Relaxed structures from a DFT study of vanadium on W's site beside an adatom of H in free-standing monolayer 2H-WSe2

They can include metastable forms and reference structures, such as a clean host or a free molecule. Learned potentials proposed many of the starting structures, and made any amorphous part.

A slab (HSe72VW35, charge +1, net moment 1 μB), relaxed in r2SCAN+rVV10:
109
Lattice="19.7951 0 0 -9.8975 17.143 0 0 0 19" pbc="T T F"
Se 1.648 4.771 7.749
Se -4.942 16.184 7.743
Se -0.002 1.871 7.826
Se 3.286 1.902 7.769
Se 6.598 1.907 7.752
Se 9.903 1.905 7.755
Se 13.203 1.901 7.775
Se 16.501 1.895 7.815
Se -1.648 4.76 7.767
Se 4.949 4.76 7.754
Se 8.247 4.761 7.754
Se 11.549 4.76 7.758
Se 14.85 4.758 7.77
Se -3.298 7.619 7.755
Se 0.002 7.618 7.758
Se 3.301 7.619 7.757
Se 6.6 7.621 7.752
Se 9.898 7.618 7.753
Se 13.196 7.618 7.754
Se -4.948 10.475 7.75
Se -1.649 10.476 7.752
Se 1.653 10.478 7.753
Se 4.955 10.479 7.763
Se 8.244 10.477 7.763
Se 11.547 10.478 7.758
Se -6.605 13.337 7.76
Se -3.299 13.334 7.753
Se 0.005 13.333 7.755
Se 3.304 13.333 7.77
Se 6.604 13.343 7.786
Se 9.891 13.335 7.775
Se -8.281 16.212 7.817
Se -1.649 16.192 7.755
Se 1.656 16.192 7.767
Se 4.964 16.191 7.813
Se 8.276 16.208 7.843
W 6.593 0.003 9.418
W 9.895 0.003 9.423
W 13.184 0.003 9.449
W 1.656 2.899 9.437
W 4.949 2.855 9.421
W 8.25 2.854 9.419
W 11.545 2.858 9.43
W -3.295 5.724 9.431
W 0.006 5.714 9.428
W 3.299 5.711 9.422
W 6.597 5.718 9.419
W 9.897 5.714 9.419
W 13.195 5.718 9.425
W -4.949 8.573 9.42
W -1.649 8.574 9.42
W 1.652 8.577 9.42
W 4.952 8.569 9.423
W 8.249 8.567 9.422
W 11.547 8.57 9.42
W -6.591 11.426 9.422
W -3.3 11.428 9.417
W 0.001 11.427 9.42
W 3.299 11.422 9.428
W 6.599 11.427 9.439
W 9.896 11.419 9.431
W -4.948 14.29 9.421
W -1.646 14.283 9.419
W 1.646 14.284 9.43
W 11.547 14.273 9.438
W -6.56 17.128 9.429
W -1.646 2.879 9.455
W 14.835 2.865 9.45
W 4.944 14.269 9.454
W 8.255 14.268 9.465
W 6.605 17.136 9.503
V 9.887 17.14 9.465
Se 0.02 1.895 11.083
Se 3.302 1.904 11.087
Se 6.6 1.906 11.086
Se 9.892 1.906 11.091
Se 13.18 1.913 11.113
Se 16.493 1.984 11.126
Se -1.642 4.789 11.108
Se 1.656 4.784 11.108
Se 4.953 4.762 11.086
Se 8.246 4.761 11.083
Se 11.543 4.768 11.09
Se 14.841 4.786 11.099
Se -3.299 7.631 11.091
Se 0.003 7.626 11.086
Se 3.3 7.619 11.085
Se 6.6 7.616 11.089
Se 9.899 7.616 11.087
Se 13.195 7.623 11.087
Se -4.944 10.475 11.087
Se -1.651 10.478 11.085
Se 1.646 10.474 11.091
Se 4.946 10.466 11.095
Se 8.249 10.462 11.097
Se 11.555 10.469 11.088
Se -6.589 13.328 11.094
Se -3.297 13.332 11.083
Se -0.006 13.328 11.09
Se 3.28 13.313 11.104
Se 6.596 13.316 11.123
Se 9.918 13.3 11.114
Se 4.869 16.148 11.132
Se -8.236 16.204 11.072
Se -4.93 16.182 11.101
Se -1.655 16.19 11.083
Se 1.625 16.186 11.1
Se 8.427 16.133 11.162
H 6.876 16.892 11.257

A slab (HSe72VW35), relaxed in r2SCAN+rVV10:
109
Lattice="19.7951 0 0 -9.8975 17.143 0 0 0 19" pbc="T T F"
Se 3.292 1.9 7.812
Se 6.595 1.905 7.792
Se 9.898 1.905 7.784
Se 13.202 1.905 7.792
Se 16.504 1.901 7.813
Se -1.647 4.753 7.8
Se 1.648 4.753 7.801
Se 4.948 4.758 7.792
Se 8.248 4.761 7.784
Se 11.548 4.761 7.784
Se 14.849 4.758 7.792
Se -3.298 7.616 7.785
Se 0.001 7.613 7.79
Se 3.3 7.616 7.785
Se 6.599 7.618 7.783
Se 9.898 7.619 7.782
Se 13.197 7.618 7.783
Se -4.949 10.477 7.783
Se -1.649 10.475 7.782
Se 1.651 10.475 7.782
Se 4.951 10.477 7.783
Se 8.25 10.479 7.787
Se 11.546 10.479 7.787
Se -6.6 13.338 7.794
Se -3.301 13.335 7.786
Se 0.001 13.334 7.782
Se 3.302 13.335 7.786
Se 6.602 13.339 7.793
Se 9.899 13.342 7.803
Se -4.953 16.192 7.796
Se -1.65 16.191 7.785
Se 1.652 16.191 7.785
Se 4.955 16.192 7.797
Se 0 1.869 7.876
Se -8.282 16.212 7.866
Se 8.283 16.213 7.866
W 9.898 -0.001 9.449
W 9.898 5.715 9.447
W -4.948 8.572 9.448
W -1.65 8.572 9.449
W 1.651 8.572 9.449
W 4.95 8.572 9.448
W 8.249 8.571 9.448
W 11.548 8.571 9.448
W -3.297 11.427 9.448
W 0.001 11.428 9.446
W 3.299 11.427 9.448
W -1.647 14.285 9.449
W 1.649 14.285 9.449
V 0 0.004 9.514
W 3.317 0.002 9.48
W 16.479 0.003 9.48
W 1.666 2.87 9.487
W 4.951 2.858 9.465
W 8.25 2.858 9.451
W 11.546 2.858 9.451
W 14.845 2.858 9.465
W 18.13 2.871 9.487
W -3.301 5.719 9.457
W 0 5.716 9.463
W 3.302 5.719 9.457
W 6.6 5.715 9.45
W 13.196 5.715 9.45
W -6.594 11.426 9.452
W 6.596 11.426 9.452
W 9.898 11.428 9.458
W -4.945 14.284 9.458
W 4.947 14.284 9.458
W 8.244 14.269 9.475
W 11.553 14.269 9.475
W -3.294 17.141 9.456
W 3.296 17.141 9.456
Se 3.319 1.908 11.146
Se 6.608 1.905 11.121
Se 9.898 1.904 11.115
Se 13.188 1.905 11.121
Se 16.478 1.909 11.146
Se -1.659 4.789 11.138
Se 1.66 4.789 11.137
Se 4.956 4.769 11.122
Se 8.251 4.763 11.114
Se 11.545 4.764 11.114
Se 14.84 4.769 11.122
Se -3.301 7.627 11.116
Se 0.001 7.628 11.118
Se 3.303 7.627 11.116
Se 6.6 7.62 11.113
Se 9.898 7.618 11.113
Se 13.196 7.62 11.113
Se -4.945 10.473 11.114
Se -1.648 10.477 11.113
Se 1.649 10.477 11.113
Se 4.946 10.473 11.114
Se 8.246 10.47 11.117
Se 11.55 10.47 11.117
Se -6.583 13.318 11.129
Se -3.292 13.328 11.116
Se 0.001 13.331 11.113
Se 3.293 13.329 11.116
Se 6.585 13.318 11.129
Se 9.898 13.319 11.137
Se -8.208 16.163 11.125
Se -4.928 16.183 11.132
Se -1.643 16.188 11.116
Se 1.645 16.188 11.116
Se 4.929 16.183 11.133
Se 8.208 16.162 11.127
H -0.017 0.261 11.218
Se 0 2.011 11.173

A slab (HSe72VW35), relaxed in r2SCAN+rVV10:
109
Lattice="19.7951 0 0 -9.8975 17.143 0 0 0 19" pbc="T T F"
Se 3.291 1.899 7.814
Se 6.594 1.904 7.793
Se 9.898 1.905 7.784
Se 13.202 1.904 7.793
Se 16.504 1.899 7.815
Se -1.648 4.754 7.8
Se 1.646 4.754 7.801
Se 4.945 4.757 7.792
Se 8.247 4.761 7.784
Se 11.548 4.761 7.784
Se 14.848 4.757 7.793
Se -3.299 7.616 7.786
Se 0 7.613 7.789
Se 3.299 7.615 7.786
Se 6.598 7.619 7.785
Se 9.897 7.62 7.784
Se 13.196 7.619 7.785
Se -4.951 10.477 7.786
Se -1.65 10.475 7.783
Se 1.651 10.475 7.783
Se 4.951 10.477 7.787
Se 8.25 10.481 7.794
Se 11.544 10.48 7.794
Se -6.602 13.338 7.801
Se -3.302 13.335 7.789
Se 0.001 13.334 7.782
Se 3.305 13.336 7.79
Se 6.604 13.34 7.802
Se 9.898 13.344 7.815
Se -4.955 16.191 7.799
Se -1.651 16.191 7.785
Se 1.652 16.191 7.786
Se 4.957 16.192 7.802
Se 0 1.865 7.875
Se -8.279 16.208 7.874
Se 8.283 16.211 7.878
W 9.898 0 9.449
W 9.897 5.714 9.448
W -4.949 8.571 9.449
W -1.65 8.572 9.45
W 1.65 8.572 9.45
W 4.948 8.571 9.45
W -3.298 11.426 9.45
W 0.001 11.428 9.447
W -1.647 14.285 9.45
V 0.002 -0.001 9.523
W 3.32 0.002 9.485
W 13.193 -0.001 9.459
W 16.477 0.003 9.487
W 1.662 2.87 9.486
W 4.95 2.857 9.465
W 8.249 2.857 9.451
W 11.546 2.857 9.451
W 14.845 2.858 9.467
W 18.134 2.871 9.486
W -3.301 5.718 9.458
W -0.001 5.717 9.463
W 3.3 5.717 9.458
W 6.598 5.714 9.451
W 13.195 5.715 9.451
W 8.248 8.57 9.451
W 11.546 8.57 9.451
W -6.595 11.424 9.458
W 3.299 11.427 9.451
W 6.595 11.426 9.459
W 9.897 11.428 9.467
W -4.945 14.284 9.463
W 1.649 14.285 9.45
W 4.946 14.285 9.465
W 8.244 14.268 9.488
W 11.555 14.267 9.486
W -3.294 17.141 9.457
Se 3.315 1.913 11.147
Se 6.608 1.905 11.121
Se 9.897 1.904 11.115
Se 13.188 1.906 11.123
Se 16.481 1.914 11.149
Se -0.001 1.969 11.142
Se -1.657 4.786 11.137
Se 1.655 4.784 11.136
Se 4.954 4.768 11.122
Se 8.249 4.762 11.114
Se 11.545 4.763 11.115
Se 14.84 4.769 11.123
Se -3.301 7.625 11.117
Se 0 7.628 11.119
Se 3.3 7.624 11.117
Se 6.598 7.618 11.115
Se 9.897 7.616 11.115
Se 13.196 7.619 11.115
Se -4.943 10.471 11.117
Se -1.647 10.476 11.113
Se 1.648 10.476 11.114
Se 4.944 10.471 11.118
Se 8.244 10.468 11.123
Se 11.551 10.467 11.122
Se -6.579 13.315 11.137
Se -3.29 13.328 11.118
Se 0.001 13.33 11.114
Se 3.291 13.328 11.119
Se 6.582 13.316 11.138
Se 9.899 13.316 11.15
Se -8.186 16.156 11.144
Se -4.923 16.184 11.138
Se -1.643 16.188 11.117
Se 1.643 16.188 11.118
Se 4.925 16.185 11.138
Se 8.192 16.159 11.144
H -9.892 17.134 11.218

A slab (HSe72VW35), relaxed in r2SCAN+rVV10:
109
Lattice="19.7951 0 0 -9.8975 17.143 0 0 0 19" pbc="T T F"
Se 0.01 1.881 7.232
Se 3.299 1.904 7.206
Se 6.598 1.904 7.197
Se 9.897 1.905 7.197
Se 13.196 1.904 7.207
Se 16.492 1.917 7.197
Se -1.646 4.758 7.204
Se 1.651 4.764 7.196
Se 4.949 4.761 7.197
Se 8.248 4.761 7.197
Se 11.547 4.761 7.197
Se 14.845 4.764 7.201
Se -3.298 7.618 7.197
Se 0 7.618 7.197
Se 3.299 7.618 7.197
Se 6.598 7.617 7.196
Se 9.898 7.617 7.197
Se 13.198 7.618 7.198
Se -4.948 10.476 7.197
Se -1.649 10.476 7.197
Se 1.649 10.476 7.195
Se 4.947 10.471 7.197
Se 8.248 10.474 7.205
Se 11.55 10.472 7.2
Se -6.599 13.338 7.204
Se -3.299 13.333 7.197
Se 0 13.333 7.195
Se 3.3 13.333 7.204
Se 6.592 13.323 7.189
Se 9.907 13.322 7.195
Se -8.263 16.21 7.233
Se -4.946 16.19 7.195
Se -1.65 16.19 7.197
Se 1.645 16.191 7.198
Se 4.937 16.189 7.19
Se 8.287 16.213 7.312
W 6.6 -0.001 8.863
W 9.895 0 8.863
W 16.418 0.04 8.871
V 0.089 0.051 8.881
W 1.655 2.874 8.87
W 4.953 2.859 8.864
W 8.248 2.856 8.862
W 11.542 2.858 8.865
W 14.847 2.864 8.87
W 18.14 2.856 8.872
W -3.299 5.717 8.865
W 0.006 5.717 8.865
W 3.3 5.716 8.863
W 6.598 5.714 8.862
W 9.897 5.713 8.862
W 13.194 5.715 8.864
W -4.946 8.572 8.863
W -1.649 8.571 8.862
W 1.649 8.573 8.862
W 4.949 8.569 8.862
W 8.247 8.565 8.864
W 11.547 8.568 8.863
W -6.595 11.426 8.865
W -3.299 11.428 8.862
W 0.001 11.429 8.861
W 3.298 11.422 8.863
W 6.588 11.426 8.867
W 9.905 11.424 8.868
W 8.244 14.196 8.87
W -4.943 14.289 8.865
W -1.648 14.284 8.862
W 1.644 14.287 8.863
W 4.955 14.288 8.866
W 11.545 14.28 8.871
W -6.581 17.139 8.87
W 3.292 17.134 8.868
Se 8.292 16.214 10.337
Se 0.016 1.903 10.519
Se 3.307 1.908 10.53
Se 6.6 1.904 10.528
Se 9.894 1.904 10.529
Se 13.189 1.906 10.529
Se 16.488 1.929 10.547
Se -1.646 4.767 10.53
Se 1.654 4.772 10.535
Se 4.95 4.763 10.528
Se 8.247 4.761 10.526
Se 11.545 4.763 10.529
Se 14.843 4.771 10.531
Se -3.297 7.621 10.529
Se 0.001 7.622 10.528
Se 3.298 7.619 10.527
Se 6.597 7.616 10.528
Se 9.898 7.616 10.529
Se 13.198 7.619 10.528
Se -4.946 10.475 10.529
Se -1.649 10.476 10.526
Se 1.648 10.475 10.528
Se 4.943 10.467 10.531
Se 8.247 10.468 10.528
Se 11.554 10.468 10.531
Se -6.592 13.333 10.53
Se -3.296 13.332 10.528
Se -0.002 13.331 10.528
Se 3.295 13.33 10.524
Se 6.582 13.314 10.546
Se 9.915 13.313 10.546
Se -8.24 16.204 10.518
Se -4.938 16.188 10.535
Se -1.65 16.189 10.527
Se 1.639 16.188 10.531
Se 4.925 16.184 10.546
H 8.158 16.133 11.811

A slab (HSe72VW35, charge +1, net moment 1 μB), relaxed in HSE06:
109
Lattice="19.7233 0 0 -9.8616 17.0809 0 0 0 19" pbc="T T F"
Se 3.297 1.901 7.208
Se 6.579 1.899 7.203
Se 9.86 1.899 7.201
Se 13.149 1.899 7.214
Se 16.441 1.901 7.214
Se 4.933 4.747 7.204
Se 8.22 4.746 7.201
Se 11.505 4.744 7.204
Se 14.79 4.748 7.202
Se -1.64 4.759 7.197
Se 1.65 4.751 7.206
Se -3.287 7.593 7.205
Se 0.002 7.595 7.202
Se 3.289 7.594 7.199
Se 6.576 7.589 7.202
Se 9.862 7.589 7.201
Se 13.15 7.593 7.201
Se -4.931 10.441 7.202
Se -1.643 10.442 7.2
Se 1.643 10.438 7.202
Se 4.928 10.431 7.201
Se 8.218 10.435 7.213
Se 11.509 10.431 7.204
Se -6.578 13.29 7.215
Se -3.288 13.286 7.203
Se -0.002 13.286 7.201
Se 3.288 13.284 7.215
Se 6.565 13.267 7.198
Se 9.87 13.269 7.205
Se -8.232 16.149 7.232
Se -4.931 16.135 7.21
Se -1.644 16.132 7.203
Se 1.638 16.133 7.207
Se 4.904 16.122 7.188
Se 0.013 1.883 7.253
Se 8.249 16.149 7.342
V 0.122 0.03 8.896
W 3.295 0.009 8.878
W 6.58 0.002 8.867
W 9.858 0.004 8.867
W 16.322 0.018 8.88
W 4.939 2.849 8.869
W 8.221 2.85 8.865
W 11.499 2.845 8.867
W -1.637 2.886 8.875
W 1.667 2.861 8.876
W 14.797 2.859 8.872
W 0 5.699 8.868
W 3.292 5.705 8.867
W 6.578 5.693 8.865
W 9.862 5.694 8.864
W 13.15 5.698 8.865
W 16.435 5.69 8.867
W -4.932 8.543 8.864
W -1.641 8.546 8.864
W 1.646 8.541 8.865
W 4.931 8.537 8.865
W 8.219 8.533 8.867
W 11.506 8.534 8.865
W -3.287 11.387 8.865
W 0 11.389 8.864
W 3.288 11.378 8.867
W 6.559 11.379 8.872
W 9.874 11.379 8.873
W 13.15 11.381 8.868
W 8.211 14.126 8.881
W -4.924 14.235 8.87
W -1.643 14.234 8.866
W 1.635 14.234 8.868
W 4.939 14.241 8.875
W 11.497 14.235 8.88
W 3.286 17.073 8.874
Se 8.25 16.142 10.344
Se 0.015 1.91 10.512
Se 3.305 1.907 10.541
Se 6.583 1.9 10.531
Se 9.858 1.9 10.532
Se 13.143 1.904 10.528
Se 16.434 1.918 10.538
Se 8.221 4.746 10.528
Se 11.504 4.747 10.527
Se -1.641 4.77 10.542
Se 1.653 4.761 10.533
Se 4.936 4.75 10.529
Se 14.788 4.756 10.533
Se -3.287 7.596 10.524
Se 0.001 7.599 10.528
Se 3.288 7.596 10.531
Se 6.575 7.587 10.529
Se 9.862 7.587 10.53
Se 13.151 7.593 10.529
Se -4.928 10.438 10.529
Se -1.643 10.441 10.528
Se 1.641 10.437 10.528
Se 4.922 10.425 10.534
Se 8.217 10.426 10.528
Se 11.514 10.424 10.533
Se -6.568 13.282 10.53
Se -3.284 13.283 10.53
Se -0.004 13.283 10.531
Se 3.281 13.279 10.525
Se -8.203 16.141 10.539
Se -4.919 16.133 10.533
Se -1.643 16.131 10.53
Se 1.63 16.131 10.531
Se 6.552 13.254 10.554
Se 9.88 13.254 10.552
Se 4.889 16.117 10.565
H 8.102 16.074 11.812

A slab (HSe72VW35, charge +1, net moment 1 μB), relaxed in HSE06:
109
Lattice="19.7233 0 0 -9.8616 17.0809 0 0 0 19" pbc="T T F"
Se 1.64 4.767 7.744
Se -4.912 16.119 7.738
Se -0.006 1.876 7.833
Se 3.265 1.89 7.779
Se 6.572 1.898 7.751
Se 9.866 1.899 7.756
Se 13.154 1.895 7.776
Se 16.436 1.887 7.814
Se -1.645 4.748 7.769
Se 4.929 4.742 7.754
Se 8.216 4.744 7.754
Se 11.505 4.742 7.757
Se 14.793 4.743 7.77
Se -3.288 7.592 7.755
Se 0 7.595 7.758
Se 3.29 7.594 7.758
Se 6.575 7.592 7.752
Se 9.86 7.59 7.752
Se 13.148 7.59 7.754
Se -4.93 10.436 7.75
Se -1.641 10.439 7.753
Se 1.648 10.441 7.755
Se 4.936 10.442 7.763
Se 8.214 10.438 7.764
Se 11.504 10.437 7.758
Se -6.577 13.283 7.761
Se -3.284 13.282 7.754
Se 0.006 13.286 7.756
Se 3.294 13.286 7.773
Se 6.58 13.294 7.788
Se 9.852 13.283 7.773
Se -8.243 16.144 7.825
Se -1.639 16.132 7.756
Se 1.651 16.133 7.768
Se 4.947 16.135 7.816
Se 8.243 16.148 7.841
W 6.571 0.001 9.415
W 9.861 0.003 9.421
W 13.136 0.003 9.447
W 4.931 2.845 9.418
W 8.217 2.843 9.415
W 11.502 2.848 9.427
W 1.64 2.913 9.435
W 14.781 2.856 9.447
W -3.286 5.706 9.428
W 0.006 5.699 9.426
W 3.286 5.691 9.419
W 6.571 5.695 9.415
W 9.86 5.693 9.416
W 13.144 5.697 9.421
W -4.931 8.542 9.416
W -1.646 8.544 9.417
W 1.645 8.546 9.418
W 4.936 8.539 9.419
W 8.217 8.534 9.419
W 11.504 8.537 9.416
W -6.567 11.381 9.418
W -3.287 11.384 9.414
W 0.002 11.387 9.417
W 3.287 11.382 9.426
W 6.575 11.383 9.436
W 9.861 11.377 9.427
W -4.925 14.236 9.418
W -1.64 14.231 9.416
W 1.642 14.232 9.428
W 11.504 14.21 9.435
W -6.521 17.044 9.425
W 16.443 -0.002 9.503
W -1.653 2.872 9.453
W 4.928 14.22 9.453
W 8.228 14.213 9.463
V 9.834 17.071 9.463
Se 0.016 1.902 11.072
Se 3.281 1.892 11.072
Se 6.574 1.898 11.079
Se 9.854 1.9 11.084
Se 13.13 1.908 11.106
Se 16.426 1.978 11.123
Se 4.933 4.744 11.079
Se 8.215 4.744 11.076
Se -1.64 4.778 11.101
Se 1.649 4.78 11.107
Se 11.499 4.75 11.084
Se 14.783 4.771 11.093
Se -3.289 7.605 11.085
Se 0 7.604 11.081
Se 3.29 7.594 11.078
Se 6.575 7.587 11.082
Se 9.862 7.587 11.08
Se 13.146 7.596 11.08
Se -4.926 10.436 11.081
Se -1.644 10.441 11.078
Se 1.64 10.436 11.084
Se 4.928 10.428 11.09
Se 8.22 10.422 11.09
Se 11.513 10.428 11.081
Se 9.881 13.248 11.111
Se -6.561 13.274 11.087
Se -3.282 13.279 11.077
Se -0.005 13.281 11.084
Se 3.27 13.266 11.099
Se 6.572 13.264 11.117
Se -8.198 16.136 11.059
Se -4.901 16.116 11.099
Se -1.645 16.131 11.076
Se 1.62 16.128 11.095
Se 4.852 16.093 11.125
Se 8.397 16.068 11.166
H 6.871 16.827 11.262

A slab (HSe72VW35), relaxed in HSE06:
109
Lattice="19.7233 0 0 -9.8616 17.0809 0 0 0 19" pbc="T T F"
Se 3.279 1.894 7.816
Se 6.57 1.897 7.795
Se 9.862 1.898 7.787
Se 13.153 1.897 7.795
Se 16.444 1.893 7.817
Se -1.641 4.732 7.805
Se 1.641 4.733 7.805
Se 4.929 4.74 7.795
Se 8.217 4.744 7.786
Se 11.506 4.743 7.786
Se 14.795 4.74 7.795
Se -3.287 7.588 7.788
Se 0 7.583 7.793
Se 3.287 7.588 7.788
Se 6.574 7.59 7.785
Se 9.862 7.592 7.784
Se 13.149 7.59 7.785
Se -4.932 10.439 7.785
Se -1.644 10.436 7.784
Se 1.644 10.437 7.784
Se 4.932 10.439 7.785
Se 8.219 10.442 7.79
Se 11.504 10.442 7.79
Se -6.579 13.292 7.797
Se -3.291 13.287 7.79
Se 0 13.285 7.785
Se 3.29 13.287 7.789
Se 6.579 13.292 7.797
Se 9.862 13.294 7.805
Se -4.939 16.135 7.801
Se -1.646 16.133 7.788
Se 1.645 16.133 7.788
Se 4.938 16.134 7.801
Se 0 1.854 7.885
Se -8.26 16.159 7.875
Se 8.26 16.159 7.875
W 9.861 -0.001 9.449
W 8.22 2.847 9.45
W 11.504 2.847 9.45
W 6.576 5.694 9.449
W 9.862 5.694 9.446
W 13.147 5.694 9.449
W -4.931 8.541 9.447
W -1.645 8.541 9.449
W 1.644 8.541 9.449
W 4.931 8.541 9.446
W 8.218 8.54 9.446
W 11.505 8.539 9.446
W -3.287 11.385 9.447
W 0 11.386 9.445
W 3.286 11.385 9.447
W -1.642 14.233 9.448
W 1.642 14.233 9.448
V 0 0.005 9.519
W 3.302 0.004 9.482
W 16.421 0.003 9.482
W 4.933 2.848 9.465
W 14.79 2.847 9.465
W 1.66 2.858 9.489
W 18.063 2.858 9.489
W -3.289 5.697 9.457
W 0 5.694 9.464
W 3.289 5.697 9.457
W -6.572 11.385 9.451
W 6.572 11.385 9.451
W 9.861 11.386 9.457
W -4.929 14.233 9.458
W 4.928 14.233 9.458
W 8.215 14.218 9.475
W 11.508 14.218 9.475
W -3.284 17.079 9.456
W 3.284 17.079 9.456
Se 3.308 1.902 11.144
Se 6.584 1.898 11.117
Se 9.862 1.897 11.111
Se 13.139 1.898 11.117
Se 16.415 1.902 11.144
Se 8.22 4.746 11.109
Se 11.503 4.746 11.11
Se -1.654 4.771 11.134
Se 1.654 4.772 11.134
Se 4.938 4.752 11.118
Se 14.785 4.752 11.118
Se -3.29 7.599 11.112
Se 0 7.6 11.114
Se 3.29 7.599 11.112
Se 6.575 7.593 11.108
Se 9.862 7.591 11.108
Se 13.148 7.593 11.108
Se -4.928 10.435 11.11
Se -1.643 10.439 11.108
Se 1.642 10.439 11.108
Se 4.928 10.435 11.11
Se 8.215 10.432 11.112
Se 11.507 10.432 11.112
Se -6.562 13.27 11.125
Se -3.281 13.28 11.111
Se 0 13.283 11.108
Se 3.281 13.28 11.111
Se 6.561 13.27 11.124
Se 9.861 13.269 11.134
Se -8.182 16.105 11.121
Se -4.911 16.124 11.129
Se -1.638 16.129 11.112
Se 1.638 16.129 11.112
Se 4.911 16.124 11.129
Se 8.182 16.105 11.121
H 0.001 0.28 11.216
Se 0 2.008 11.173

A slab (HSe72VW35), relaxed in HSE06:
109
Lattice="19.7233 0 0 -9.8616 17.0809 0 0 0 19" pbc="T T F"
Se 0.011 1.869 7.241
Se 3.286 1.897 7.212
Se 6.574 1.898 7.202
Se 9.861 1.898 7.201
Se 13.149 1.898 7.212
Se 16.431 1.912 7.202
Se -1.639 4.739 7.211
Se 1.645 4.746 7.201
Se 4.931 4.744 7.202
Se 8.218 4.744 7.202
Se 11.505 4.745 7.202
Se 14.792 4.749 7.205
Se -3.285 7.591 7.202
Se 0.001 7.59 7.202
Se 3.287 7.591 7.202
Se 6.575 7.59 7.201
Se 9.862 7.591 7.202
Se 13.15 7.592 7.203
Se -4.93 10.44 7.202
Se -1.643 10.438 7.202
Se 1.644 10.438 7.2
Se 4.93 10.434 7.202
Se 8.218 10.437 7.211
Se 11.509 10.435 7.205
Se -6.577 13.291 7.211
Se -3.287 13.286 7.202
Se 0.001 13.285 7.2
Se 3.291 13.287 7.21
Se 6.572 13.277 7.197
Se 9.872 13.273 7.201
Se -4.928 16.132 7.201
Se -1.644 16.132 7.202
Se 1.641 16.133 7.202
Se 4.923 16.133 7.197
Se -8.236 16.155 7.241
Se 8.267 16.16 7.323
W 6.577 -0.001 8.864
W 9.861 0.001 8.864
W 16.362 0.044 8.875
V 0.093 0.052 8.884
W 4.935 2.849 8.866
W 8.218 2.846 8.863
W 11.501 2.849 8.865
W 18.073 2.843 8.875
W 1.647 2.862 8.873
W 14.794 2.857 8.871
W -3.287 5.697 8.867
W 0.007 5.696 8.867
W 3.288 5.695 8.864
W 6.574 5.694 8.863
W 9.862 5.693 8.863
W 13.147 5.695 8.865
W -4.928 8.542 8.864
W -1.643 8.54 8.863
W 1.644 8.542 8.863
W 4.931 8.538 8.864
W 8.218 8.535 8.865
W 11.506 8.538 8.865
W -6.571 11.385 8.867
W -3.286 11.387 8.863
W 0.002 11.388 8.862
W 3.288 11.382 8.864
W 6.564 11.385 8.869
W 9.871 11.383 8.871
W 8.22 14.147 8.875
W -4.925 14.238 8.867
W -1.642 14.233 8.863
W 1.64 14.237 8.865
W 4.94 14.239 8.869
W 11.499 14.229 8.875
W -6.558 17.075 8.873
W 3.281 17.072 8.87
Se 8.269 16.16 10.336
Se 0.017 1.893 10.516
Se 3.294 1.901 10.528
Se 6.577 1.898 10.526
Se 9.859 1.898 10.526
Se 13.142 1.901 10.526
Se 16.426 1.925 10.547
Se -1.64 4.749 10.528
Se 4.932 4.746 10.526
Se 8.218 4.744 10.524
Se 11.503 4.746 10.526
Se 1.648 4.755 10.534
Se 14.789 4.756 10.529
Se -3.285 7.594 10.527
Se 0.001 7.594 10.526
Se 3.287 7.592 10.525
Se 6.574 7.588 10.526
Se 9.862 7.589 10.526
Se 13.151 7.592 10.525
Se -4.927 10.438 10.527
Se -1.642 10.439 10.523
Se 1.642 10.438 10.526
Se 4.925 10.43 10.529
Se 8.217 10.43 10.525
Se 11.513 10.429 10.529
Se -6.569 13.286 10.528
Se -3.284 13.284 10.526
Se -0.001 13.284 10.526
Se 3.285 13.283 10.521
Se 6.56 13.267 10.545
Se 9.88 13.262 10.547
Se -8.213 16.148 10.516
Se -4.919 16.13 10.534
Se -1.643 16.131 10.525
Se 1.634 16.131 10.529
Se 4.908 16.128 10.545
H 8.13 16.08 11.803
